Relaxed structures from a DFT study of these cases:
- H2 adsorbed on a full inhibitor layer of pyrrole (bound by pyrrole → C4H4N* + ½ H2; 4.0 per nm²) on bare Cu(111)
- the reaction C4H4N* + H2 → pyrrole + H* at a full inhibitor layer of pyrrole (bound by pyrrole → C4H4N* + ½ H2; 4.0 per nm²) on bare Cu(111)

They can include metastable forms and reference structures, such as a clean host or a free molecule. Learned potentials proposed many of the starting structures, and made any amorphous part.

A slab (C24Cu108H26N6), relaxed in r2SCAN+rVV10 with the first 54 atoms held:
164
Lattice="13.0813 0 0 -6.5407 11.3288 0 0 0 27.5" pbc="T T F"
Cu 2.907 0 6
Cu 7.267 0 6
Cu 11.628 0 6
Cu 0.727 1.259 6
Cu 5.087 1.259 6
Cu 9.448 1.259 6
Cu -1.454 2.518 6
Cu 2.907 2.518 6
Cu 7.267 2.518 6
Cu 0.727 3.776 6
Cu 5.087 3.776 6
Cu 9.448 3.776 6
Cu -1.454 5.035 6
Cu 2.907 5.035 6
Cu 7.267 5.035 6
Cu -3.634 6.294 6
Cu 0.727 6.294 6
Cu 5.087 6.294 6
Cu -1.454 7.553 6
Cu 2.907 7.553 6
Cu 7.267 7.553 6
Cu -3.634 8.811 6
Cu 0.727 8.811 6
Cu 5.087 8.811 6
Cu -5.814 10.07 6
Cu -1.453 10.07 6
Cu 2.907 10.07 6
Cu 1.454 0 8.055
Cu 5.814 0 8.055
Cu 10.174 0 8.055
Cu -0.727 1.259 8.055
Cu 3.634 1.259 8.055
Cu 7.994 1.259 8.055
Cu 1.454 2.518 8.055
Cu 5.814 2.518 8.055
Cu 10.174 2.518 8.055
Cu -0.727 3.776 8.055
Cu 3.634 3.776 8.055
Cu 7.994 3.776 8.055
Cu -2.907 5.035 8.055
Cu 1.454 5.035 8.055
Cu 5.814 5.035 8.055
Cu -0.727 6.294 8.055
Cu 3.634 6.294 8.055
Cu 7.994 6.294 8.055
Cu -2.907 7.553 8.055
Cu 1.454 7.553 8.055
Cu 5.814 7.553 8.055
Cu -5.087 8.811 8.055
Cu -0.727 8.811 8.055
Cu 3.634 8.811 8.055
Cu -2.907 10.07 8.055
Cu 1.454 10.07 8.055
Cu 5.814 10.07 8.055
Cu 6.519 3.755 10.046
Cu 13.055 0.004 10.135
Cu 2.17 1.243 10.096
Cu 6.527 1.223 10.102
Cu -0.003 2.486 10.11
Cu 4.351 2.48 10.102
Cu 8.731 2.493 10.106
Cu 10.895 3.74 10.132
Cu 2.166 3.761 10.072
Cu -0.026 5.043 10.119
Cu 4.34 5.031 10.056
Cu 8.716 5.022 10.094
Cu -2.223 6.258 10.133
Cu 2.144 6.294 10.128
Cu 6.529 6.304 10.08
Cu -0.003 7.522 10.093
Cu 8.717 7.532 10.081
Cu 4.335 7.554 10.101
Cu -2.157 8.814 10.081
Cu 2.181 8.814 10.106
Cu 6.543 8.775 10.091
Cu -4.353 10.075 10.062
Cu -0.005 10.074 10.124
Cu 4.361 10.053 10.132
Cu 8.728 0.013 10.158
Cu 10.902 1.22 10.168
Cu -2.166 11.32 10.159
Cu 7.206 2.533 12.033
Cu 7.178 4.986 12.027
Cu -3.613 8.828 12.029
Cu -5.761 10.013 12.033
Cu 2.894 2.543 12.109
Cu 0.734 3.79 12.065
Cu 5.042 3.79 12.088
Cu 9.358 3.826 12.137
Cu 2.909 5.014 12.085
Cu 5.049 6.244 12.082
Cu -1.499 7.519 12.07
Cu 5.161 8.693 12.127
Cu 0.697 8.771 12.07
Cu 2.862 10.032 12.144
Cu -3.622 11.311 12.142
Cu 7.298 0.014 12.174
Cu 0.778 1.21 12.198
Cu 5.037 1.318 12.224
Cu -1.363 2.49 12.151
Cu -1.495 5.008 12.187
Cu 9.403 6.294 12.236
Cu 2.902 7.529 12.174
Cu 7.299 7.503 12.178
Cu -1.47 10.011 12.244
Cu 9.466 1.304 12.253
Cu 0.703 6.278 12.257
Cu 5.116 11.222 12.262
N 8.141 6.898 13.916
N 1.356 1.189 14.046
N 6.878 0.089 14.14
N 9.929 2.125 14.056
N 4.685 10.339 14.052
N 0.67 6.324 14.175
C 6.039 1.179 14.265
C 11.281 2.328 14.274
C 9.332 3.354 14.26
H 6.703 5.356 14.341
H -3.54 8.457 14.331
C 5.244 9.092 14.263
C 3.328 10.184 14.272
C -0.465 10.311 14.311
H 11.938 1.478 14.411
H 6.454 2.172 14.382
H 1.549 3.298 14.395
H 8.261 3.428 14.387
H 6.312 8.978 14.4
H 2.695 11.052 14.393
C 4.71 0.783 14.498
H -1.218 7.273 14.536
H -0.025 9.331 14.456
H -5.273 10.434 14.526
C -1.803 10.686 14.531
C -1.547 3.674 14.621
C 10.289 4.33 14.615
H 2.528 5.368 14.629
C 4.252 8.155 14.621
C 3.028 8.851 14.629
H 3.883 1.412 14.8
C 1.586 2.306 14.821
C 7.381 6.096 14.754
C -4.225 7.736 14.755
C 1.417 0.11 14.897
H -2.996 5.339 14.943
H 4.428 7.136 14.934
H -2.61 10.065 14.879
H -0.604 4.086 14.952
C 1.63 5.827 15.023
C -0.318 6.855 14.972
H 2.075 8.463 14.961
C 1.772 1.94 16.141
C 7.613 6.418 16.071
C 8.561 7.471 16.074
C 1.667 0.53 16.189
C 1.261 6.038 16.338
C 0.009 6.7 16.305
H 5.018 10.991 16.809
H 7.16 5.949 16.931
H -4.101 7.968 16.935
H 1.941 2.613 16.968
H -0.587 7.012 17.15
H -4.795 11.227 17.06
H 1.825 5.757 17.214
H 4.636 10.512 17.231

A slab (C24Cu108H26N6), relaxed in r2SCAN+rVV10 with the first 54 atoms held:
164
Lattice="13.0813 0 0 -6.5407 11.3288 0 0 0 27.5" pbc="T T F"
Cu 2.907 0 6
Cu 7.267 0 6
Cu 11.628 0 6
Cu 0.727 1.259 6
Cu 5.087 1.259 6
Cu 9.448 1.259 6
Cu -1.454 2.518 6
Cu 2.907 2.518 6
Cu 7.267 2.518 6
Cu 0.727 3.776 6
Cu 5.087 3.776 6
Cu 9.448 3.776 6
Cu -1.454 5.035 6
Cu 2.907 5.035 6
Cu 7.267 5.035 6
Cu -3.634 6.294 6
Cu 0.727 6.294 6
Cu 5.087 6.294 6
Cu -1.454 7.553 6
Cu 2.907 7.553 6
Cu 7.267 7.553 6
Cu -3.634 8.811 6
Cu 0.727 8.811 6
Cu 5.087 8.811 6
Cu -5.814 10.07 6
Cu -1.453 10.07 6
Cu 2.907 10.07 6
Cu 1.454 0 8.055
Cu 5.814 0 8.055
Cu 10.174 0 8.055
Cu -0.727 1.259 8.055
Cu 3.634 1.259 8.055
Cu 7.994 1.259 8.055
Cu 1.454 2.518 8.055
Cu 5.814 2.518 8.055
Cu 10.174 2.518 8.055
Cu -0.727 3.776 8.055
Cu 3.634 3.776 8.055
Cu 7.994 3.776 8.055
Cu -2.907 5.035 8.055
Cu 1.454 5.035 8.055
Cu 5.814 5.035 8.055
Cu -0.727 6.294 8.055
Cu 3.634 6.294 8.055
Cu 7.994 6.294 8.055
Cu -2.907 7.553 8.055
Cu 1.454 7.553 8.055
Cu 5.814 7.553 8.055
Cu -5.087 8.811 8.055
Cu -0.727 8.811 8.055
Cu 3.634 8.811 8.055
Cu -2.907 10.07 8.055
Cu 1.454 10.07 8.055
Cu 5.814 10.07 8.055
Cu 6.52 3.754 10.047
Cu 13.055 0.004 10.135
Cu 2.171 1.244 10.096
Cu 6.527 1.222 10.103
Cu -0.003 2.486 10.111
Cu 4.352 2.48 10.102
Cu 8.731 2.493 10.107
Cu 10.895 3.74 10.132
Cu 2.166 3.761 10.073
Cu -0.026 5.043 10.12
Cu 4.34 5.031 10.057
Cu 8.716 5.023 10.094
Cu -2.223 6.258 10.134
Cu 2.145 6.294 10.13
Cu 6.53 6.304 10.08
Cu -0.002 7.521 10.093
Cu 8.718 7.532 10.08
Cu 4.335 7.554 10.101
Cu -2.156 8.814 10.081
Cu 2.182 8.814 10.106
Cu 6.543 8.775 10.091
Cu -4.353 10.075 10.062
Cu -0.004 10.074 10.124
Cu 4.362 10.053 10.133
Cu 8.728 0.013 10.158
Cu 10.902 1.22 10.17
Cu -2.166 11.32 10.159
Cu 7.206 2.533 12.034
Cu 7.178 4.986 12.03
Cu -3.612 8.83 12.028
Cu -5.761 10.014 12.033
Cu 2.894 2.543 12.111
Cu 0.735 3.79 12.066
Cu 5.042 3.791 12.089
Cu 9.357 3.827 12.136
Cu 2.911 5.014 12.086
Cu 5.051 6.245 12.082
Cu -1.497 7.52 12.068
Cu 5.163 8.694 12.127
Cu 0.698 8.77 12.069
Cu 2.863 10.033 12.142
Cu -3.621 11.313 12.141
Cu 7.298 0.013 12.174
Cu 0.777 1.21 12.196
Cu 5.038 1.318 12.225
Cu -1.362 2.489 12.152
Cu -1.495 5.007 12.188
Cu 9.403 6.294 12.237
Cu 2.903 7.529 12.176
Cu 7.303 7.505 12.176
Cu -1.469 10.012 12.242
Cu 9.466 1.306 12.256
Cu 0.705 6.277 12.258
Cu 5.116 11.221 12.268
N 8.148 6.906 13.917
N 1.359 1.182 14.043
N 6.88 0.087 14.14
N 9.926 2.127 14.063
N 4.683 10.335 14.063
N 0.665 6.318 14.177
C 6.046 1.181 14.264
C 11.281 2.326 14.271
C 9.335 3.361 14.259
H 6.682 5.392 14.347
H -3.503 8.439 14.326
C 5.237 9.084 14.267
C 3.323 10.182 14.27
C -0.467 10.313 14.313
H 11.933 1.475 14.419
H 6.466 2.172 14.382
H 1.537 3.291 14.398
H 8.266 3.441 14.393
H 6.304 8.966 14.408
H 2.691 11.05 14.393
C 4.716 0.791 14.496
H -1.22 7.277 14.528
H -0.033 9.33 14.458
H -5.25 10.425 14.517
C -1.803 10.694 14.532
C -1.539 3.674 14.602
C 10.298 4.336 14.597
H 2.515 5.352 14.639
C 4.239 8.146 14.607
C 3.017 8.846 14.611
H 3.892 1.424 14.798
C 1.583 2.298 14.822
C 7.374 6.121 14.757
C -4.204 7.735 14.753
C 1.432 0.101 14.89
H -0.594 4.084 14.928
H -2.982 5.348 14.922
H 4.409 7.127 14.918
H 2.062 8.459 14.938
H -2.614 10.077 14.878
C 1.618 5.817 15.029
C -0.324 6.855 14.969
C 1.778 1.93 16.139
C 7.61 6.446 16.074
C 8.579 7.48 16.072
C 1.683 0.519 16.182
C 1.245 6.031 16.342
C -0.003 6.699 16.304
H 7.141 5.996 16.935
H -4.073 7.972 16.932
H 1.944 2.601 16.968
H -0.6 7.016 17.146
H -4.767 11.213 17.05
H 1.804 5.746 17.221
H -1.126 4.228 17.66
H -1.442 3.797 18.177

A slab (C24Cu108H24N6), relaxed in r2SCAN+rVV10 with the first 54 atoms held:
162
Lattice="13.0813 0 0 -6.5407 11.3288 0 0 0 27.5" pbc="T T F"
Cu 2.907 0 6
Cu 7.267 0 6
Cu 11.628 0 6
Cu 0.727 1.259 6
Cu 5.087 1.259 6
Cu 9.448 1.259 6
Cu -1.454 2.518 6
Cu 2.907 2.518 6
Cu 7.267 2.518 6
Cu 0.727 3.776 6
Cu 5.087 3.776 6
Cu 9.448 3.776 6
Cu -1.454 5.035 6
Cu 2.907 5.035 6
Cu 7.267 5.035 6
Cu -3.634 6.294 6
Cu 0.727 6.294 6
Cu 5.087 6.294 6
Cu -1.454 7.553 6
Cu 2.907 7.553 6
Cu 7.267 7.553 6
Cu -3.634 8.811 6
Cu 0.727 8.811 6
Cu 5.087 8.811 6
Cu -5.814 10.07 6
Cu -1.453 10.07 6
Cu 2.907 10.07 6
Cu 1.454 0 8.055
Cu 5.814 0 8.055
Cu 10.174 0 8.055
Cu -0.727 1.259 8.055
Cu 3.634 1.259 8.055
Cu 7.994 1.259 8.055
Cu 1.454 2.518 8.055
Cu 5.814 2.518 8.055
Cu 10.174 2.518 8.055
Cu -0.727 3.776 8.055
Cu 3.634 3.776 8.055
Cu 7.994 3.776 8.055
Cu -2.907 5.035 8.055
Cu 1.454 5.035 8.055
Cu 5.814 5.035 8.055
Cu -0.727 6.294 8.055
Cu 3.634 6.294 8.055
Cu 7.994 6.294 8.055
Cu -2.907 7.553 8.055
Cu 1.454 7.553 8.055
Cu 5.814 7.553 8.055
Cu -5.087 8.811 8.055
Cu -0.727 8.811 8.055
Cu 3.634 8.811 8.055
Cu -2.907 10.07 8.055
Cu 1.454 10.07 8.055
Cu 5.814 10.07 8.055
Cu 6.52 3.754 10.046
Cu 13.055 0.005 10.136
Cu 2.17 1.244 10.096
Cu 6.527 1.222 10.104
Cu -0.004 2.487 10.112
Cu 4.351 2.481 10.102
Cu 8.731 2.493 10.106
Cu 10.895 3.74 10.133
Cu 2.165 3.761 10.073
Cu -0.025 5.044 10.118
Cu 4.34 5.031 10.056
Cu 8.717 5.022 10.094
Cu -2.223 6.259 10.133
Cu 2.146 6.295 10.129
Cu 6.531 6.304 10.08
Cu -0.002 7.522 10.092
Cu 8.718 7.532 10.081
Cu 4.335 7.554 10.101
Cu -2.158 8.815 10.081
Cu 2.182 8.814 10.106
Cu 6.543 8.776 10.092
Cu -4.353 10.076 10.063
Cu -0.005 10.073 10.123
Cu 4.362 10.053 10.133
Cu 8.727 0.014 10.158
Cu 10.901 1.22 10.17
Cu -2.166 11.321 10.158
Cu 7.206 2.532 12.034
Cu 7.179 4.985 12.028
Cu -3.614 8.83 12.03
Cu -5.762 10.015 12.035
Cu 2.894 2.544 12.111
Cu 0.733 3.792 12.065
Cu 5.043 3.791 12.088
Cu 9.358 3.825 12.136
Cu 2.912 5.015 12.084
Cu 5.053 6.244 12.082
Cu -1.497 7.521 12.069
Cu 5.165 8.694 12.128
Cu 0.699 8.769 12.069
Cu 2.862 10.034 12.142
Cu -3.622 11.313 12.141
Cu 7.295 0.01 12.176
Cu 0.777 1.212 12.197
Cu 5.036 1.32 12.225
Cu -1.364 2.491 12.155
Cu -1.493 5.01 12.183
Cu 9.405 6.292 12.239
Cu 2.905 7.531 12.177
Cu 7.305 7.504 12.178
Cu -1.469 10.012 12.24
Cu 9.464 1.305 12.253
Cu 0.705 6.278 12.256
Cu 5.116 11.222 12.266
N 8.183 6.902 13.913
N 1.358 1.198 14.044
N 6.869 0.081 14.141
N 9.923 2.134 14.054
N 4.683 10.341 14.063
N 0.675 6.317 14.173
C 6.047 1.184 14.263
C 11.276 2.33 14.28
C 9.331 3.365 14.263
H 6.699 5.407 14.349
H -3.458 8.428 14.318
C 5.236 9.09 14.265
C 3.323 10.189 14.269
C -0.491 10.315 14.315
H 11.927 1.476 14.418
H 6.478 2.171 14.379
H 1.545 3.309 14.387
H 8.259 3.444 14.384
H 6.303 8.97 14.408
H 2.691 11.057 14.393
C 4.712 0.809 14.497
H -1.212 7.264 14.537
H -0.066 9.329 14.465
H -5.264 10.444 14.529
C -1.822 10.713 14.535
C -1.55 3.672 14.639
C 10.29 4.333 14.63
H 2.536 5.364 14.624
C 4.237 8.152 14.603
C 3.015 8.853 14.606
C -4.181 7.746 14.744
H 3.895 1.45 14.799
C 1.583 2.317 14.817
C 7.385 6.143 14.755
C 1.42 0.121 14.898
H 4.405 7.132 14.914
H 2.059 8.467 14.932
H -2.642 10.106 14.879
H -0.606 4.078 14.973
H -2.993 5.343 14.957
C 1.64 5.826 15.02
C -0.309 6.852 14.972
C 1.769 1.956 16.137
C 7.595 6.499 16.068
C 8.572 7.526 16.063
C 1.667 0.546 16.188
C 1.278 6.045 16.335
C 0.025 6.705 16.305
H 7.107 6.073 16.931
H -4.094 8.036 16.918
H 1.936 2.633 16.962
H -4.79 11.245 17.061
H 1.847 5.769 17.21
H -0.567 7.021 17.15

A slab (C20Cu108H21N5), relaxed in r2SCAN+rVV10 with the first 54 atoms held:
154
Lattice="13.0813 0 0 -6.5407 11.3288 0 0 0 27.5" pbc="T T F"
Cu 2.907 0 6
Cu 7.267 0 6
Cu 11.628 0 6
Cu 0.727 1.259 6
Cu 5.087 1.259 6
Cu 9.448 1.259 6
Cu -1.454 2.518 6
Cu 2.907 2.518 6
Cu 7.267 2.518 6
Cu 0.727 3.776 6
Cu 5.087 3.776 6
Cu 9.448 3.776 6
Cu -1.454 5.035 6
Cu 2.907 5.035 6
Cu 7.267 5.035 6
Cu -3.634 6.294 6
Cu 0.727 6.294 6
Cu 5.087 6.294 6
Cu -1.454 7.553 6
Cu 2.907 7.553 6
Cu 7.267 7.553 6
Cu -3.634 8.811 6
Cu 0.727 8.811 6
Cu 5.087 8.811 6
Cu -5.814 10.07 6
Cu -1.453 10.07 6
Cu 2.907 10.07 6
Cu 1.454 0 8.055
Cu 5.814 0 8.055
Cu 10.174 0 8.055
Cu -0.727 1.259 8.055
Cu 3.634 1.259 8.055
Cu 7.994 1.259 8.055
Cu 1.454 2.518 8.055
Cu 5.814 2.518 8.055
Cu 10.174 2.518 8.055
Cu -0.727 3.776 8.055
Cu 3.634 3.776 8.055
Cu 7.994 3.776 8.055
Cu -2.907 5.035 8.055
Cu 1.454 5.035 8.055
Cu 5.814 5.035 8.055
Cu -0.727 6.294 8.055
Cu 3.634 6.294 8.055
Cu 7.994 6.294 8.055
Cu -2.907 7.553 8.055
Cu 1.454 7.553 8.055
Cu 5.814 7.553 8.055
Cu -5.087 8.811 8.055
Cu -0.727 8.811 8.055
Cu 3.634 8.811 8.055
Cu -2.907 10.07 8.055
Cu 1.454 10.07 8.055
Cu 5.814 10.07 8.055
Cu 13.064 0.01 10.141
Cu 2.168 1.244 10.113
Cu 6.535 1.25 10.14
Cu 10.915 1.224 10.104
Cu 0.008 2.493 10.102
Cu 4.349 2.484 10.107
Cu 8.716 2.491 10.059
Cu 2.169 3.758 10.084
Cu 6.529 3.768 10.074
Cu 10.882 3.756 10.091
Cu -0.003 5.045 10.1
Cu 4.346 5.029 10.051
Cu 8.714 5.036 10.123
Cu -2.215 6.276 10.098
Cu 2.157 6.295 10.117
Cu 6.55 6.274 10.12
Cu 0.005 7.521 10.089
Cu 8.702 7.525 10.109
Cu 4.353 7.56 10.096
Cu -2.17 8.815 10.083
Cu 2.183 8.818 10.11
Cu 6.531 8.767 10.118
Cu -4.366 10.067 10.068
Cu -0.018 10.075 10.122
Cu -2.169 11.323 10.145
Cu 2.162 11.304 10.12
Cu 4.363 10.061 10.161
Cu -3.636 8.813 12.043
Cu 9.467 1.264 12.066
Cu -1.459 2.525 12.1
Cu 2.88 2.54 12.145
Cu 7.279 2.536 12.113
Cu 0.707 3.791 12.076
Cu 5.043 3.793 12.074
Cu -1.471 5 12.099
Cu 2.912 5.012 12.084
Cu 5.047 6.244 12.06
Cu -1.468 7.526 12.052
Cu 2.908 7.53 12.133
Cu 0.697 8.769 12.065
Cu -5.785 10.027 12.055
Cu -3.641 11.304 12.125
Cu 7.288 0.007 12.19
Cu 0.736 1.262 12.228
Cu 5.039 1.327 12.209
Cu 9.457 3.747 12.156
Cu 7.226 4.984 12.189
Cu -3.579 6.274 12.233
Cu 7.268 7.501 12.227
Cu 5.11 8.734 12.182
Cu -1.488 10.008 12.222
Cu 2.845 10.035 12.196
Cu 11.65 0.015 12.255
Cu 0.719 6.269 12.255
H 8.032 3.714 13.078
N 6.787 0.036 14.145
N 1.208 1.426 14.085
N 7.693 6.883 14.059
N 4.781 10.736 14.136
N 0.778 6.333 14.173
C 5.995 1.162 14.255
H 1.207 3.568 14.346
H -3.419 7.697 14.263
C 5.257 9.449 14.281
C -0.607 10.292 14.297
C 3.412 10.649 14.271
H 9.353 0.212 14.394
H 6.456 2.135 14.38
C 9.056 6.8 14.357
H 6.311 9.259 14.426
C 4.643 0.823 14.456
C 4.202 8.544 14.5
H -0.215 9.294 14.46
C 3.004 9.316 14.488
C -1.932 10.724 14.491
H 2.748 5.62 14.593
H -1.181 7.091 14.56
H 6.037 5.688 14.658
C 7.105 5.852 14.729
H -5.217 10.704 14.654
H 3.842 1.488 14.752
C 1.415 2.599 14.784
H 4.286 7.511 14.799
H 2.029 8.965 14.796
H -2.772 10.123 14.804
C 1.428 0.404 14.97
C 1.849 6.073 14.993
C -0.213 6.846 14.977
C 9.279 5.743 15.263
C 8.042 5.148 15.493
H -2.85 5.479 15.699
C 1.755 2.315 16.096
H 7.835 4.299 16.128
C 1.759 0.908 16.215
C 1.548 6.42 16.296
C 0.224 6.92 16.287
H 1.933 3.044 16.872
H 1.97 0.33 17.102
H -0.347 7.269 17.134
H 2.196 6.314 17.153

A slab (C20Cu108H21N5), relaxed in r2SCAN+rVV10 with the first 54 atoms held:
154
Lattice="13.0813 0 0 -6.5407 11.3288 0 0 0 27.5" pbc="T T F"
Cu 2.907 0 6
Cu 7.267 0 6
Cu 11.628 0 6
Cu 0.727 1.259 6
Cu 5.087 1.259 6
Cu 9.448 1.259 6
Cu -1.454 2.518 6
Cu 2.907 2.518 6
Cu 7.267 2.518 6
Cu 0.727 3.776 6
Cu 5.087 3.776 6
Cu 9.448 3.776 6
Cu -1.454 5.035 6
Cu 2.907 5.035 6
Cu 7.267 5.035 6
Cu -3.634 6.294 6
Cu 0.727 6.294 6
Cu 5.087 6.294 6
Cu -1.454 7.552 6
Cu 2.907 7.552 6
Cu 7.267 7.552 6
Cu -3.634 8.811 6
Cu 0.727 8.811 6
Cu 5.087 8.811 6
Cu -5.814 10.07 6
Cu -1.454 10.07 6
Cu 2.907 10.07 6
Cu 1.454 0 8.056
Cu 5.814 0 8.056
Cu 10.174 0 8.056
Cu -0.727 1.259 8.056
Cu 3.634 1.259 8.056
Cu 7.994 1.259 8.056
Cu 1.454 2.518 8.056
Cu 5.814 2.518 8.056
Cu 10.174 2.518 8.056
Cu -0.727 3.776 8.056
Cu 3.634 3.776 8.056
Cu 7.994 3.776 8.056
Cu -2.907 5.035 8.056
Cu 1.454 5.035 8.056
Cu 5.814 5.035 8.056
Cu -0.727 6.294 8.056
Cu 3.634 6.294 8.056
Cu 7.994 6.294 8.056
Cu -2.907 7.552 8.056
Cu 1.454 7.552 8.056
Cu 5.814 7.552 8.056
Cu -5.087 8.811 8.056
Cu -0.727 8.811 8.056
Cu 3.634 8.811 8.056
Cu -2.907 10.07 8.056
Cu 1.454 10.07 8.056
Cu 5.814 10.07 8.056
Cu 4.345 5.027 10.05
Cu 13.059 0.005 10.144
Cu 2.16 1.24 10.11
Cu 6.521 1.227 10.107
Cu 10.91 1.213 10.104
Cu -0.017 2.488 10.125
Cu 4.346 2.48 10.098
Cu 8.711 2.504 10.072
Cu 2.168 3.754 10.077
Cu 6.529 3.774 10.08
Cu 10.891 3.756 10.077
Cu 0.003 5.041 10.096
Cu -2.205 6.278 10.083
Cu 2.158 6.293 10.121
Cu 6.549 6.282 10.115
Cu 0.01 7.52 10.087
Cu 8.702 7.522 10.106
Cu 4.351 7.556 10.097
Cu -2.17 8.813 10.084
Cu 2.185 8.815 10.105
Cu 6.534 8.765 10.116
Cu -4.366 10.062 10.07
Cu -0.014 10.072 10.125
Cu -2.173 11.319 10.146
Cu 2.169 11.324 10.139
Cu 8.718 5.014 10.174
Cu 4.362 10.056 10.156
Cu 7.238 2.517 12.048
Cu -1.453 7.535 12.048
Cu 9.448 1.289 12.12
Cu 2.872 2.534 12.129
Cu 0.712 3.782 12.072
Cu 5.035 3.778 12.07
Cu -1.448 5.013 12.075
Cu 2.908 5.005 12.081
Cu 5.04 6.237 12.056
Cu 2.908 7.535 12.145
Cu -3.63 8.801 12.055
Cu 0.704 8.771 12.066
Cu -5.778 10.018 12.056
Cu -3.648 11.295 12.124
Cu 7.277 0.011 12.193
Cu 0.727 1.248 12.228
Cu 5.02 1.317 12.204
Cu 11.618 2.522 12.153
Cu 9.444 3.753 12.213
Cu 7.208 4.958 12.18
Cu -3.553 6.285 12.187
Cu 7.282 7.498 12.241
Cu 5.125 8.715 12.168
Cu -1.485 10.01 12.227
Cu 2.843 10.047 12.172
Cu 0.726 6.267 12.259
Cu 5.104 11.3 12.261
H 10.189 2.468 13.12
N 1.143 1.382 14.097
N 7.646 6.839 14.127
N 4.734 10.628 14.118
N 6.772 0.09 14.154
N 0.776 6.332 14.178
C 5.946 1.192 14.258
C 9.011 6.788 14.329
C 5.248 9.356 14.271
C -0.59 10.324 14.312
C 3.369 10.502 14.269
H 9.286 0.048 14.398
H 6.374 2.181 14.369
H 1.123 3.519 14.377
H 6.132 5.361 14.448
C 7.194 5.553 14.351
H -3.505 7.709 14.405
H 6.308 9.196 14.411
C 4.605 0.816 14.464
C 4.221 8.423 14.511
C 3.005 9.159 14.509
H -0.168 9.338 14.472
C -1.928 10.717 14.503
H 2.695 5.496 14.603
H -1.13 7.22 14.559
H -5.249 10.654 14.641
C 8.257 4.702 14.704
C 9.426 5.491 14.685
H 3.784 1.459 14.752
C 1.329 2.548 14.811
H 4.341 7.393 14.809
H 2.04 8.782 14.818
H -2.753 10.095 14.813
C 1.376 0.351 14.97
H 8.186 3.67 15.013
H -2.659 5.193 14.975
C 1.82 5.994 15.002
C -0.187 6.898 14.982
C 1.669 2.254 16.12
C 1.696 0.845 16.222
C 1.532 6.341 16.308
C 0.243 6.926 16.296
H 1.837 2.975 16.905
H 1.913 0.26 17.103
H -0.311 7.3 17.144
H 2.167 6.185 17.167
